Tetragonal Ti4Au3 from first principles

Ti4Au3 was derived from Ti4Ag3 (I4/mmm; itself a constructed crystal) by replacing Ag by Au.

VASP relaxed the cell in r2SCAN, with PBE PAW potentials (Ti_sv, Au), a 500 eV cutoff, Gaussian smearing of 0.1 eV. A copy was also relaxed with PBEsol (VASP), the machine-learned potential MACE-MPA-0 and GAM (VASP).

Computing times, on virtual CPUs of a shared Intel Xeon server
Method | k-points | One run
r2SCAN (VASP) | 12×12×12 | 3.5 min on 16 CPUs
PBEsol (VASP) | 12×12×12 | 3.1 min on 4 CPUs
GAM (VASP) | 12×12×12 | 2.2 min on 4 CPUs
MACE-MPA-0 | n/a | under 1 s on 1 CPU
One run is the wall time to compute the 7-atom cell from scratch, at fixed geometry with those k-points, plus any analysis of its bands, orbitals and charges, which differs between methods.

The cell's proportions changed by 47% as it relaxed. GAM is a nonseparable gradient functional of the Minnesota family, made for molecules, including those with transition metals. The density of states is a broadened average over interpolated bands, and can be 20% or more from the value at the Fermi level itself.

Property | r2SCAN | PBEsol | MACE-MPA-0 | GAM
Formation energy (eV/atom) | −0.420 | −0.409 | −0.392 | −0.179
Volume per atom (Å³) | 16.88 | 16.41 | 16.97 | 17.52
Bulk modulus (GPa) | n/a | n/a | 146 | n/a
Density of states at E_F (states/eV per atom) | 0.68 | 0.78 | n/a | 0.66

It has no band gap in r2SCAN, and the states at the Fermi level are mainly Ti d. The force field EAM has no result, as it relaxes the crystal to another structure.

At 0 K, MACE-MPA-0 finds no imaginary vibration in a supercell of 28 atoms.

The crystal is tetragonal (I4/mmm). Its primitive cell in JSON:
{"lattice_angstrom": [[0.0, -3.266, 0.0], [-3.266, 0.0, 0.0], [1.633, -1.633, -11.077]], "species": ["Ti", "Ti", "Ti", "Ti", "Au", "Au", "Au"], "fractional": [[0.1466, 0.8534, 0.7068], [0.8534, 0.1466, 0.2932], [0.4271, 0.5729, 0.1458], [0.5729, 0.4271, 0.8542], [0.0, 0.0, 0.0], [0.2896, 0.7104, 0.4207], [0.7104, 0.2896, 0.5793]]}